Relaxed point defects in Y2Si2O7 (P-1)

Each is one defect in a periodic cell, named by the atoms that it adds and removes. Nearby atoms may have rearranged, and its site needn't be the most stable one. Unless it was free, the lattice is the bulk crystal's, which may come from another functional.

N in place of one O atom (NO55Si16Y16, charge +2, atomic moments summing to 0.8 μB), loosely relaxed in r2SCAN:
88
Lattice="-6.3989 -6.6304 -0.0028 -6.8168 6.6374 0.0143 0.2058 0.9297 -11.9933" pbc="T T T"
O -11.52 1.558 -11.958
O -1.584 0.399 -11.944
O -8.246 0.262 -11.845
O -4.892 1.528 -11.774
Y -3.868 -0.433 -11.059
O -6.52 5.412 -11.1
O -6.186 -1.158 -11.047
O -8.411 2.919 -10.991
O -8.099 -3.604 -10.918
Y -10.815 -0.211 -10.822
Y -5.856 -3.563 -10.645
Si -0.8 -0.105 -10.609
Y -6.193 3.119 -10.594
O -3.892 -2.582 -10.506
Si -7.383 -0.153 -10.544
O -4.138 4.133 -10.542
Si -9.062 -2.745 -10.006
Si -9.629 2.973 -9.948
O -6.246 -5.68 -9.826
O -8.459 -1.165 -9.689
O -1.959 -0.727 -9.7
O -6.823 1.059 -9.654
O -10.401 1.603 -9.558
O -4.524 0.137 -8.85
O -9.109 3.41 -8.384
O -2.709 3.408 -8.402
O -5.926 -3.244 -8.274
O -11.056 -0.771 -8.302
N -4.274 -1.037 -8.209
O -6.013 3.463 -8.247
Y -12.402 1.201 -7.693
Y -2.041 -1.061 -7.548
O -1.465 1.143 -7.477
Y -5.979 1.3 -7.528
Si -5.518 -1.975 -7.384
Y -8.896 -1.022 -7.367
Si -5.544 4.782 -7.444
O -8.174 1.077 -7.336
Si -2.499 2.316 -7.171
Si -9.132 2.329 -7.137
O -6.678 -0.941 -6.946
O -6.752 5.694 -6.839
O -10.542 1.748 -6.643
O -3.901 1.728 -6.641
O -4.56 4.384 -6.171
O -4.618 -2.388 -6.078
O -8.267 -3.312 -5.992
O -8.515 3.292 -5.93
O -2.652 -0.73 -5.406
O -9.22 -0.649 -5.228
O -6.159 -4.727 -5.116
O -6.352 1.94 -5.138
Si -4.009 -1.441 -4.882
Si -10.587 -1.41 -4.795
Si -7.387 -3.764 -4.628
Si -7.597 2.863 -4.596
O -5.044 -0.288 -4.479
O -11.654 -0.286 -4.447
Y -10.784 1.801 -4.402
Y -4.165 1.771 -4.372
Y -0.717 -0.234 -4.304
Y -7.304 -0.226 -4.173
O -6.989 -2.458 -3.775
O -8.502 1.781 -3.759
O -1.943 1.785 -3.823
O -7.163 4.179 -3.783
O -3.778 -2.583 -3.708
O -4.018 4.055 -3.64
O -2.391 -0.725 -2.591
O -8.994 -0.738 -2.48
Si -3.245 -2.053 -2.191
O -0.008 0.14 -2.187
O -4.291 1.502 -2.17
O -10.894 1.576 -2.238
Si -9.885 -2.049 -2.091
O -6.591 0.104 -2.052
O -8.857 -3.139 -1.494
O -9.035 3.53 -1.508
Si -5.38 -5.481 -1.425
Y -6.902 -2.066 -1.375
Y -2.131 1.274 -1.359
Y -7.052 4.568 -1.437
Si -5.556 1.104 -1.265
Y -8.774 1.27 -1.27
O -11.172 -1.799 -1.164
O -4.532 -1.811 -1.248
O -6.41 -4.261 -1.014
O -6.605 2.337 -0.936

N in place of one O atom (NO55Si16Y16, atomic moments summing to 0.7 μB), loosely relaxed in r2SCAN:
88
Lattice="-6.3989 -6.6304 -0.0028 -6.8168 6.6374 0.0143 0.2058 0.9297 -11.9933" pbc="T T T"
O -11.454 1.507 -11.964
O -4.876 1.51 -11.932
O -6.358 -1.363 -11.027
O -6.554 5.274 -11.016
O -1.86 2.795 -10.857
O -8.461 2.802 -10.831
Y -10.828 -0.318 -10.692
Y -4.232 -0.317 -10.695
Y -5.961 -3.641 -10.635
Si -7.416 -0.164 -10.607
Si -0.803 -0.167 -10.626
Y -6.173 2.998 -10.599
O -3.98 -2.578 -10.479
O -4.19 4.046 -10.473
Si -9.738 2.993 -9.874
Si -3.126 2.984 -9.88
O -6.24 -5.788 -9.789
O -2.085 -0.654 -9.789
O -8.696 -0.641 -9.762
O -6.43 0.829 -9.769
O -10.558 1.648 -9.452
O -3.93 1.632 -9.436
O -5.893 -3.236 -8.309
O -9.016 -3.112 -8.324
O -9.231 3.509 -8.301
O -4.493 -0.86 -8.182
O -11.138 -0.822 -8.242
O -6.06 3.395 -8.233
Y -12.327 1.2 -7.708
Y -5.704 1.183 -7.694
Y -8.899 -0.827 -7.588
Y -2.242 -0.827 -7.622
O -7.96 1.226 -7.493
O -1.386 1.233 -7.485
Si -5.481 -1.946 -7.433
Si -5.659 4.722 -7.415
Si -9.026 2.355 -7.134
Si -2.434 2.385 -7.131
O -6.708 -1.004 -6.902
O -6.903 5.647 -6.892
O -10.36 1.563 -6.66
O -3.786 1.649 -6.624
O -4.733 4.297 -6.101
N -4.594 -2.5 -6.025
O -8.302 -3.351 -5.862
O -8.539 3.244 -5.838
O -9.184 -0.755 -5.351
O -2.603 -0.794 -5.382
O -6.147 -4.733 -5.112
O -6.337 1.917 -5.087
Si -10.575 -1.406 -4.852
Si -3.974 -1.432 -4.805
Si -7.372 -3.799 -4.567
O -11.6 -0.228 -4.539
O -4.999 -0.248 -4.5
Si -7.577 2.832 -4.546
Y -10.774 1.92 -4.446
Y -4.159 1.852 -4.396
Y -7.291 -0.258 -4.278
Y -0.664 -0.265 -4.309
O -1.901 1.741 -3.754
O -6.933 -2.484 -3.747
O -8.5 1.751 -3.723
O -7.162 4.162 -3.739
O -3.809 -2.535 -3.576
O -4.025 4.093 -3.644
O -9.042 -0.709 -2.519
O -2.445 -0.695 -2.511
O -10.926 1.608 -2.266
O -6.53 0.071 -2.214
O -4.32 1.604 -2.228
O -6.738 6.706 -2.228
Si -9.879 -2.039 -2.091
Si -3.265 -2.025 -2.045
O -8.819 -3.112 -1.51
O -9.028 3.534 -1.453
Y -6.841 -2.06 -1.38
Si -12.184 1.107 -1.405
Si -5.589 1.104 -1.378
Y -7.037 4.572 -1.38
Y -8.808 1.266 -1.305
Y -2.182 1.262 -1.303
O -11.14 -1.855 -1.108
O -4.528 -1.834 -1.065
O -6.447 -4.345 -1.002
O -6.668 2.288 -0.975
O -1.491 -0.538 -0.063
O -8.119 -0.535 -0.042

N in place of one O atom (NO111Si32Y32, charge -1), relaxed in r2SCAN:
176
Lattice="-0.4179 13.2677 0.0171 -0.4147 5.7042 12.0019 13.0067 6.6269 -0.0029" pbc="T T T"
O 1.319 7.18 0.065
O 7.918 7.178 0.052
O 7.73 13.83 0.062
O 1.075 13.931 0.117
O 6.456 4.343 0.978
O -0.152 4.364 0.985
O 6.26 10.974 0.982
O 12.615 17.597 1.03
O 4.34 8.491 1.145
O 10.94 8.506 1.12
O 4.121 15.126 1.149
O 10.729 15.121 1.14
Y 1.779 11.99 1.2
Y 1.979 5.379 1.312
Y 8.587 5.374 1.292
Y 8.379 12.013 1.3
Y 0.228 2.087 1.389
Si 5.391 5.54 1.384
Y 0.023 8.719 1.393
Y 6.636 8.7 1.382
Si 5.195 12.168 1.389
Si 11.785 12.182 1.388
Y 6.414 15.328 1.392
Si 11.562 18.808 1.4
O 2.218 3.134 1.536
O 8.616 9.755 1.521
O 8.399 16.379 1.528
O 2 9.732 1.559
Si 3.073 8.675 2.122
Si 9.678 8.684 2.099
Si 2.85 15.314 2.121
Si 9.463 15.313 2.112
O 4.116 5.053 2.23
O 6.348 6.553 2.226
O 3.913 11.675 2.215
O 10.511 11.685 2.234
O 6.151 13.178 2.238
O 12.739 13.197 2.231
O 10.278 18.326 2.244
O 12.5 19.839 2.239
O 8.856 7.346 2.536
O 2.273 7.323 2.565
O 2.045 13.974 2.571
O 8.652 13.97 2.556
O 6.741 9.107 3.747
O 3.602 9.207 3.676
O 10.205 9.202 3.659
O 3.386 15.85 3.677
O 9.988 15.84 3.668
O 0.337 2.48 3.751
O 1.678 4.891 3.769
O 0.124 9.103 3.769
O 1.473 11.513 3.809
O 8.083 11.517 3.772
O 6.532 15.741 3.753
O 7.87 18.154 3.776
Y 0.477 6.903 4.307
Y 7.084 6.898 4.299
Y 0.287 13.525 4.284
Y 6.876 13.533 4.313
Y 3.93 4.839 4.399
Y 3.706 11.491 4.378
Y 10.337 11.467 4.403
Y 10.129 18.104 4.411
O 4.809 6.916 4.524
O 11.201 13.546 4.52
O 4.597 13.556 4.517
O 11.001 20.178 4.539
Si 0.748 3.798 4.576
Si 0.535 10.423 4.596
Si 7.144 10.428 4.576
Si 6.937 17.062 4.58
Si 3.771 8.078 4.872
Si 10.382 8.073 4.859
Si 3.56 14.717 4.869
Si 10.167 14.711 4.865
O 5.903 11.354 5.096
O 12.515 11.353 5.096
O 5.697 17.986 5.106
O 12.3 17.976 5.117
O 2.405 7.368 5.372
O 9.014 7.363 5.358
O 2.201 14.004 5.384
O 8.804 14 5.373
O 1.45 9.963 5.906
O 8.07 9.978 5.88
O 1.257 16.623 5.895
O 7.866 16.614 5.883
O 4.326 8.977 6.132
O 10.929 8.981 6.117
O 4.123 15.621 6.125
O 10.724 15.621 6.117
O 3.387 11.579 6.628
O 9.988 11.594 6.63
O 9.782 18.23 6.644
O 3.164 18.251 6.641
O -0.127 7.609 6.904
O 6.488 7.605 6.902
O -0.332 14.248 6.921
O 6.278 14.226 6.884
Si 2.019 10.884 7.145
Si 8.627 10.88 7.142
Si 8.416 17.519 7.145
Si 1.813 17.52 7.164
Si 5.25 8.528 7.435
Si 5.047 15.159 7.424
Si 11.644 15.17 7.425
Si 11.437 21.804 7.441
O 1.186 5.413 7.492
O 7.586 12.042 7.478
O 0.991 12.055 7.488
O 7.379 18.681 7.483
Y 2.055 7.489 7.603
Y 8.454 14.119 7.609
Y 1.847 14.157 7.616
Y 8.25 20.757 7.614
Y 5.306 12.054 7.698
Y 11.911 12.057 7.715
Y 5.09 18.68 7.725
Y 11.717 18.699 7.704
O 4.313 7.442 8.24
O 4.113 14.066 8.227
O 10.7 14.084 8.222
O 5.488 16.47 8.242
O 10.503 20.709 8.242
O 8.801 9.749 8.335
O 2.194 9.756 8.347
O 5.661 9.847 8.26
O 2.018 16.39 8.34
O 8.591 16.391 8.343
O 12.052 16.487 8.252
O 11.844 23.125 8.259
O 10.107 11.638 9.435
O 3.427 18.219 9.447
O 3.549 11.611 9.464
O 9.93 18.26 9.464
O 1.886 7.261 9.769
O -0.549 12.403 9.781
O 6.056 12.409 9.772
O 12.599 12.465 9.783
O 1.68 13.891 9.778
O 8.284 13.918 9.774
O 5.873 19.051 9.776
O 8.081 20.561 9.782
Si 2.722 10.276 9.903
Si 9.334 10.279 9.897
Si 9.113 16.918 9.902
Si 2.495 16.937 9.956
O 3.78 9.203 10.488
O 3.598 15.831 10.464
O 10.172 15.849 10.485
O 9.971 22.48 10.495
Si 0.603 6.807 10.627
Y 5.76 10.262 10.614
Si 0.403 13.418 10.629
Si 7.01 13.424 10.617
Y 5.531 16.903 10.599
Y 12.154 16.897 10.618
Si 6.808 20.067 10.627
Y 12.041 23.529 10.635
Y 3.81 13.603 10.697
Y 10.441 13.577 10.679
Y 3.599 20.192 10.697
Y 10.211 20.238 10.705
O 1.455 10.472 10.876
O 8.057 10.467 10.867
O 7.847 17.109 10.877
O -0.464 8.026 11.003
O 5.946 14.617 11.028
N 1.226 17.199 10.96
O 12.329 21.224 11.036
O 5.73 21.252 11.036
O 4.48 11.784 11.95
O 11.072 11.781 11.947
O 4.321 18.439 11.955
O 10.866 18.419 11.955

Ca in place of one Y atom (CaO56Si16Y15, charge +1), loosely relaxed in r2SCAN:
88
Lattice="-6.3989 -6.6304 -0.0028 -6.8168 6.6374 0.0143 0.2058 0.9297 -11.9933" pbc="T T T"
O -11.481 1.531 -11.941
O -6.42 -1.364 -11.063
O -6.568 5.302 -11.021
O -8.488 2.806 -10.854
O -1.915 2.799 -10.92
Y -10.838 -0.267 -10.669
Y -6.001 -3.589 -10.61
Si -7.449 -0.166 -10.614
Si -0.803 -0.126 -10.606
O -4.016 -2.65 -10.455
Ca -4.237 -0.412 -10.451
O -4.216 4.137 -10.534
Y -6.245 3.111 -10.426
Si -3.179 3.044 -9.954
Si -9.748 2.959 -9.858
O -6.22 -5.749 -9.783
O -6.513 0.889 -9.812
O -8.708 -0.66 -9.747
O -2.031 -0.634 -9.724
O -4.152 1.781 -9.632
O -10.506 1.598 -9.387
O -9.025 -3.139 -8.386
O -9.203 3.498 -8.305
O -5.871 -3.207 -8.223
O -11.156 -0.824 -8.186
O -4.504 -0.812 -8.1
O -6.137 3.436 -8.147
Y -12.325 1.224 -7.675
Y -5.741 1.18 -7.717
Y -8.901 -0.861 -7.6
Y -2.232 -0.888 -7.587
O -1.393 1.214 -7.501
Si -5.464 -1.914 -7.355
O -7.995 1.205 -7.441
Si -5.677 4.745 -7.334
Si -2.431 2.377 -7.179
Si -9.037 2.368 -7.108
O -6.714 -0.991 -6.838
O -6.89 5.684 -6.769
O -3.81 1.672 -6.706
O -10.398 1.649 -6.61
O -4.734 4.269 -6.056
O -4.572 -2.399 -6.031
O -8.317 -3.362 -5.894
O -8.518 3.269 -5.824
O -2.597 -0.754 -5.363
O -9.211 -0.732 -5.357
O -6.118 -4.714 -5.125
O -6.327 1.933 -5.077
Si -3.976 -1.417 -4.859
Si -10.573 -1.415 -4.833
Si -7.361 -3.793 -4.598
O -11.588 -0.24 -4.481
O -4.981 -0.231 -4.526
Y -4.127 1.88 -4.486
Si -7.567 2.842 -4.528
Y -7.266 -0.267 -4.396
Y -10.744 1.847 -4.405
Y -0.648 -0.248 -4.346
O -6.964 -2.474 -3.765
O -1.884 1.751 -3.776
O -8.482 1.751 -3.699
O -7.172 4.164 -3.69
O -3.795 -2.522 -3.612
O -4.032 4.079 -3.639
O -2.382 -0.651 -2.559
O -9.072 -0.732 -2.49
O -6.565 -0.013 -2.308
O -4.319 1.621 -2.294
Si -3.149 -1.985 -2.168
O -10.898 1.652 -2.215
O -6.722 6.75 -2.227
Si -9.94 -2.05 -2.092
O -8.909 -3.146 -1.5
Si -5.524 0.919 -1.543
Y -7.027 -2.079 -1.397
Si -12.176 1.145 -1.383
O -9.038 3.573 -1.434
Y -7.002 4.658 -1.351
Y -2.137 1.26 -1.322
O -4.559 -1.591 -1.217
Y -8.801 1.234 -1.248
O -11.195 -1.843 -1.118
O -6.436 -4.293 -1.017
O -6.45 1.942 -0.698
O -4.581 -0.229 -0.569
O -8.203 -0.57 -0.051
O -1.439 -0.51 -0.07

Ca in place of one Y atom (CaO56Si16Y15, atomic moments summing to 0.9 μB), relaxed in r2SCAN:
88
Lattice="-6.3989 -6.6304 -0.0028 -6.8168 6.6374 0.0143 0.2058 0.9297 -11.9933" pbc="T T T"
O -11.498 1.502 -11.934
O -4.911 1.519 -11.948
O -6.402 -1.342 -11.031
O -6.514 5.297 -11.017
O -8.465 2.846 -10.9
O -1.885 2.772 -10.857
Y -10.798 -0.322 -10.718
Ca -4.152 -0.319 -10.725
Y -6.012 -3.591 -10.627
Si -7.442 -0.151 -10.603
Si -0.764 -0.153 -10.602
Y -6.118 3.009 -10.61
O -3.978 -2.65 -10.475
O -4.166 4.075 -10.492
Si -9.706 2.975 -9.866
Si -3.142 2.991 -9.871
O -6.208 -5.744 -9.776
O -6.573 0.93 -9.763
O -8.701 -0.671 -9.743
O -1.993 -0.684 -9.735
O -10.428 1.58 -9.457
O -4.014 1.701 -9.417
O -5.831 -3.234 -8.269
O -8.992 -3.112 -8.328
O -9.188 3.494 -8.32
O -11.146 -0.799 -8.236
O -4.512 -0.814 -8.183
O -6.087 3.427 -8.247
Y -12.349 1.198 -7.665
Y -5.7 1.194 -7.735
Y -2.277 -0.853 -7.616
Y -8.888 -0.85 -7.578
O -1.399 1.225 -7.479
Si -5.453 -1.915 -7.418
O -7.977 1.208 -7.426
Si -5.671 4.739 -7.418
Si -9.018 2.373 -7.111
Si -2.43 2.39 -7.124
O -6.708 -1.011 -6.895
O -6.9 5.666 -6.86
O -10.392 1.655 -6.637
O -3.796 1.679 -6.629
O -4.538 -2.389 -6.111
O -4.723 4.29 -6.128
O -8.275 -3.346 -5.863
O -8.485 3.282 -5.85
O -2.621 -0.727 -5.368
O -9.221 -0.723 -5.343
O -6.113 -4.729 -5.098
O -6.314 1.915 -5.04
Si -10.582 -1.452 -4.858
Si -3.973 -1.466 -4.877
Si -7.351 -3.8 -4.561
O -11.62 -0.291 -4.505
O -5.013 -0.311 -4.509
Si -7.562 2.839 -4.541
Y -10.743 1.784 -4.403
Y -4.13 1.764 -4.403
Y -7.281 -0.273 -4.308
Y -0.679 -0.272 -4.325
O -3.761 -2.596 -3.689
O -6.941 -2.483 -3.731
O -8.501 1.747 -3.74
O -1.881 1.737 -3.749
O -4.01 4.045 -3.661
O -7.173 4.166 -3.717
O -9.064 -0.72 -2.542
O -2.478 -0.708 -2.526
O -6.573 0.092 -2.214
O -10.932 1.593 -2.227
O -4.322 1.582 -2.238
O -6.758 6.715 -2.225
Si -9.886 -2.058 -2.113
Si -3.286 -2.066 -2.132
O -8.835 -3.122 -1.504
O -9.045 3.528 -1.487
Y -6.854 -2.057 -1.37
Si -12.208 1.105 -1.38
Si -5.604 1.115 -1.39
Y -7.045 4.581 -1.367
Y -2.2 1.244 -1.289
Y -8.786 1.253 -1.339
O -4.584 -1.897 -1.207
O -11.15 -1.852 -1.136
O -6.468 -4.346 -0.986
O -6.674 2.314 -1.002
O -8.216 -0.533 -0.026
O -1.471 -0.538 -0.046

Ca in place of one Y atom (CaO112Si32Y31, charge -1), loosely relaxed in r2SCAN:
176
Lattice="-0.4179 13.2677 0.0171 -0.4147 5.7042 12.0019 13.0067 6.6269 -0.0029" pbc="T T T"
O 1.231 7.146 0.093
O 7.931 7.178 0.057
O 1.094 13.815 0.067
O 7.713 13.813 0.067
O -0.156 4.34 0.99
O 6.453 4.343 0.98
O -0.364 10.978 0.992
O 6.248 10.975 0.996
O 10.947 8.487 1.131
O 10.738 15.124 1.142
O 4.342 8.499 1.152
O 4.137 15.136 1.153
Y 1.972 5.381 1.317
Y 8.583 5.372 1.301
Y 1.753 12.013 1.333
Y 8.375 12.007 1.313
Y 0.246 2.051 1.401
Si 5.383 5.538 1.387
Y 0.022 8.694 1.403
Y 6.627 8.696 1.383
Si 5.181 12.17 1.403
Si 11.78 12.158 1.397
Y 6.429 15.328 1.399
Si 11.579 18.802 1.401
O 2.223 3.12 1.517
O 2.005 9.749 1.525
O 8.614 9.744 1.507
O 8.409 16.378 1.53
Si 3.071 8.69 2.118
Si 9.674 8.678 2.097
Si 2.867 15.32 2.126
Si 9.472 15.311 2.115
O 4.112 5.05 2.24
O 6.346 6.55 2.224
O 3.899 11.687 2.24
O 10.504 11.665 2.241
O 6.142 13.183 2.243
O 10.296 18.309 2.234
O 12.723 13.173 2.25
O 12.533 19.81 2.253
O 8.858 7.337 2.538
O 2.041 13.98 2.533
O 2.249 7.347 2.55
O 8.658 13.968 2.552
O 0.33 2.479 3.747
O 6.736 9.104 3.747
O 3.587 9.216 3.678
O 10.181 9.206 3.657
O 3.388 15.839 3.685
O 9.993 15.833 3.675
O 1.67 4.891 3.754
O 0.12 9.103 3.752
O 1.456 11.515 3.77
O 8.076 11.513 3.77
O 6.538 15.743 3.755
O 7.865 18.153 3.772
Y 0.47 6.903 4.311
Y 7.07 6.896 4.3
Y 6.871 13.531 4.322
Y 3.924 4.825 4.411
Y 3.692 11.516 4.421
Y 10.329 11.459 4.41
Y 0.255 13.541 4.376
Y 10.123 18.103 4.409
O 4.796 6.91 4.51
O 11.2 13.538 4.533
O 4.613 13.563 4.531
O 10.959 20.18 4.502
Si 0.748 3.796 4.572
Si 0.532 10.423 4.58
Si 7.135 10.426 4.574
Si 6.939 17.062 4.584
Si 3.766 8.078 4.866
Si 10.347 8.071 4.851
Si 3.55 14.705 4.895
Si 10.168 14.705 4.875
O 12.512 11.344 5.103
O 5.896 11.351 5.095
O 5.698 17.986 5.113
O 12.292 17.97 5.097
O 2.199 13.966 5.342
O 2.403 7.359 5.367
O 8.985 7.357 5.36
O 8.804 13.993 5.375
O 1.464 9.962 5.874
O 8.061 9.979 5.881
O 1.273 16.63 5.878
O 7.874 16.62 5.884
O 4.328 8.959 6.134
O 10.876 8.98 6.116
O 4.119 15.611 6.147
O 10.717 15.605 6.138
O 3.39 11.551 6.646
O 9.981 11.593 6.641
O 9.786 18.232 6.643
O 3.173 18.244 6.661
O -0.401 14.203 6.815
O -0.123 7.608 6.911
O 6.488 7.593 6.905
O 6.299 14.255 6.883
Si 2.004 10.877 7.143
Si 8.616 10.879 7.142
Si 1.81 17.512 7.159
Si 8.427 17.517 7.15
Si 5.253 8.521 7.438
Si 5.048 15.155 7.449
Si 11.646 15.158 7.443
Si 11.43 21.779 7.407
O 1.186 5.416 7.467
O 0.945 11.997 7.49
O 7.582 12.043 7.486
O 7.387 18.675 7.499
Y 2.067 7.485 7.6
Ca 1.841 14.133 7.623
Y 8.456 14.116 7.607
Y 8.258 20.752 7.617
Y 11.92 12.045 7.694
Y 5.29 12.065 7.715
Y 5.105 18.688 7.724
Y 11.736 18.704 7.694
O 4.32 7.434 8.249
O 10.714 14.061 8.245
O 11.847 23.097 8.241
O 2.198 9.737 8.341
O 5.669 9.838 8.262
O 8.795 9.752 8.341
O 4.183 14.056 8.291
O 8.598 16.384 8.347
O 5.462 16.488 8.265
O 12.044 16.472 8.276
O 10.499 20.71 8.254
O 1.983 16.422 8.37
O 3.58 11.581 9.468
O 10.144 11.61 9.461
O 3.348 18.259 9.495
O 9.927 18.251 9.474
O -0.349 5.772 9.771
O 1.887 7.268 9.772
O -0.579 12.428 9.795
O 6.078 12.392 9.786
O 8.295 13.909 9.778
O 5.855 19.044 9.79
O 8.081 20.549 9.788
Si 2.72 10.265 9.894
Si 9.324 10.271 9.9
O 1.711 13.894 9.857
Si 2.509 16.915 9.91
Si 9.116 16.908 9.908
O 3.771 9.194 10.5
O 10.177 15.841 10.496
O 3.578 15.858 10.509
O 9.972 22.475 10.501
Si 0.607 6.788 10.614
Y 5.746 10.266 10.609
Si 0.409 13.423 10.637
Si 7.017 13.42 10.622
Y 5.548 16.898 10.626
Y 12.158 16.9 10.619
Si 6.806 20.06 10.633
Y 11.96 23.513 10.627
Y 3.809 13.589 10.654
Y 10.426 13.579 10.695
Y 3.611 20.213 10.712
Y 10.228 20.209 10.695
O 1.452 10.474 10.865
O 8.059 10.46 10.877
O 1.247 17.115 10.896
O 7.848 17.097 10.882
O -0.458 7.985 11.021
O -0.666 14.625 11.041
O 5.955 14.619 11.027
O 5.737 21.253 11.039
O 11.093 11.781 11.947
O 4.472 11.784 11.956
O 4.284 18.426 11.97
O 10.855 18.4 11.967

Ba in place of one Y atom (BaO56Si16Y15, charge -1), loosely relaxed in r2SCAN:
88
Lattice="-6.3989 -6.6304 -0.0028 -6.8168 6.6374 0.0143 0.2058 0.9297 -11.9933" pbc="T T T"
O -1.291 0.386 -11.944
O -11.492 1.517 -11.948
O -6.445 -1.373 -11.119
O -6.4 5.343 -11.081
Ba -3.939 -0.341 -10.858
O -8.404 2.854 -10.879
Y -10.687 -0.296 -10.798
O -1.923 2.764 -10.829
Y -6.031 -3.572 -10.638
Si -7.443 -0.178 -10.621
Y -6.124 3.048 -10.602
O -4.166 4.146 -10.464
Si -7.446 6.484 -10.548
O -4.01 -2.836 -10.421
Si -9.657 2.868 -9.86
O -6.109 -5.7 -9.781
O -6.556 0.896 -9.799
Si -3.153 3.066 -9.838
O -8.637 -0.784 -9.737
O -1.702 -0.8 -9.585
O -10.247 1.432 -9.386
O -4.084 1.83 -9.363
O -5.828 -3.249 -8.251
O -8.967 -3.083 -8.295
O -9.193 3.464 -8.307
O -11.162 -0.816 -8.165
O -6.142 3.443 -8.216
O -4.468 -0.825 -8.127
Y -5.682 1.184 -7.785
Y -12.325 1.191 -7.669
Y -2.237 -0.933 -7.557
Y -8.907 -0.782 -7.614
O -1.397 1.209 -7.492
Si -5.451 -1.923 -7.417
O -7.936 1.218 -7.378
Si -5.692 4.726 -7.365
Si -9.007 2.365 -7.103
Si -2.431 2.373 -7.137
O -6.713 -1.02 -6.921
O -6.891 5.672 -6.761
O -3.804 1.664 -6.656
O -10.368 1.633 -6.61
O -4.546 -2.403 -6.102
O -4.761 4.237 -6.08
O -8.478 3.309 -5.859
O -8.313 -3.397 -5.837
O -9.218 -0.763 -5.363
O -2.635 -0.692 -5.346
O -6.125 -4.735 -5.092
O -6.328 1.922 -5.006
Si -10.582 -1.464 -4.86
Si -3.988 -1.453 -4.89
Si -7.365 -3.812 -4.552
O -11.604 -0.294 -4.494
O -5.034 -0.31 -4.517
Si -7.58 2.85 -4.534
Y -10.762 1.794 -4.397
Y -4.131 1.79 -4.45
Y -7.302 -0.253 -4.304
Y -0.674 -0.269 -4.313
O -6.959 -2.478 -3.754
O -8.537 1.76 -3.756
O -3.714 -2.603 -3.744
O -1.878 1.728 -3.722
O -4.01 4.036 -3.668
O -7.202 4.179 -3.714
O -9.054 -0.737 -2.548
O -2.453 -0.721 -2.496
O -4.356 1.593 -2.313
Si -3.324 -2.064 -2.182
O -6.636 0.139 -2.203
O -10.95 1.599 -2.237
O -6.773 6.72 -2.218
Si -9.912 -2.059 -2.125
O -8.883 -3.141 -1.509
Y -6.924 -2.041 -1.411
O -4.709 -1.865 -1.429
Si -12.222 1.113 -1.382
Si -5.652 1.204 -1.448
O -9.131 3.546 -1.444
Y -7.112 4.608 -1.371
Y -8.809 1.278 -1.29
Y -2.233 1.257 -1.291
O -11.183 -1.832 -1.18
O -6.743 2.386 -1.096
O -6.502 -4.352 -1
O -8.32 -0.566 -0.006
O -5.126 0.796 0

Ba in place of one Y atom (BaO56Si16Y15, charge +1), loosely relaxed in r2SCAN:
88
Lattice="-6.3989 -6.6304 -0.0028 -6.8168 6.6374 0.0143 0.2058 0.9297 -11.9933" pbc="T T T"
O -8.26 0.303 -11.852
O -1.241 0.457 -11.923
O -5.073 1.661 -11.835
O -6.314 -1.289 -11.168
O -6.34 5.401 -11.118
Ba -3.79 -0.397 -11.003
Y -10.653 -0.256 -10.971
O -8.318 2.922 -10.977
O -8.182 -3.725 -10.854
Y -5.924 -3.582 -10.694
Si -7.362 -0.191 -10.59
Y -6.167 3.149 -10.595
O -4.127 4.126 -10.503
Si -7.372 6.533 -10.542
O -3.911 -2.988 -10.41
Si -9.065 -2.775 -9.952
Si -9.504 2.763 -9.895
O -12.835 0.98 -9.763
O -8.45 -1.199 -9.75
O -1.599 -0.788 -9.57
O -6.669 0.895 -9.615
O -9.836 1.226 -9.485
O -4.568 -1.262 -8.63
O -9.121 3.409 -8.353
O -6.012 -3.324 -8.257
O -9.117 -3.106 -8.331
O -6.098 3.46 -8.251
O -11.204 -0.761 -8.169
O -4.189 0.069 -8.072
Y -2.267 -0.997 -7.562
Y -9.031 -0.615 -7.614
Y -12.519 1.168 -7.583
Si -5.591 -1.988 -7.498
O -1.546 1.202 -7.489
Y -5.925 1.34 -7.449
Si -5.712 4.765 -7.38
O -6.717 -0.931 -7.053
O -8.072 1.242 -7.143
Si -9.122 2.433 -7.052
Si -2.5 2.428 -7.12
O -6.946 5.673 -6.782
O -10.518 1.731 -6.667
O -3.914 1.896 -6.576
O -4.517 -2.243 -6.271
O -4.823 4.292 -6.088
O -8.238 -3.311 -5.913
O -8.574 3.397 -5.837
O -9.275 -0.725 -5.387
O -2.71 -0.566 -5.357
O -6.134 -4.717 -5.129
O -6.359 1.971 -5.076
Si -10.625 -1.462 -4.862
Si -4.037 -1.397 -4.949
Si -7.365 -3.771 -4.595
Si -7.608 2.89 -4.553
O -11.639 -0.293 -4.464
O -5.126 -0.305 -4.532
Y -4.136 1.724 -4.357
Y -10.772 1.758 -4.401
Y -0.717 -0.257 -4.333
Y -7.377 -0.239 -4.256
O -3.741 -2.575 -3.834
O -6.953 -2.455 -3.771
O -8.54 1.781 -3.775
O -1.893 1.777 -3.765
O -3.99 4.028 -3.688
O -7.195 4.201 -3.729
O -2.413 -0.716 -2.555
O -9.011 -0.737 -2.549
Si -3.31 -2.051 -2.271
O -10.902 1.604 -2.253
Si -9.882 -2.062 -2.156
O -4.311 1.517 -2.18
O -6.796 6.782 -2.236
O -6.667 0.175 -2.131
O -8.863 -3.135 -1.509
O -4.683 -1.822 -1.501
O -9.126 3.565 -1.498
Y -6.89 -2.037 -1.438
Si -12.193 1.141 -1.426
Y -2.125 1.274 -1.353
Y -7.108 4.632 -1.407
Si -5.645 1.188 -1.342
Y -8.769 1.305 -1.291
O -11.166 -1.8 -1.235
O -6.685 2.434 -1.067
O -6.433 -4.299 -1.03
O -11.682 0.596 0.002
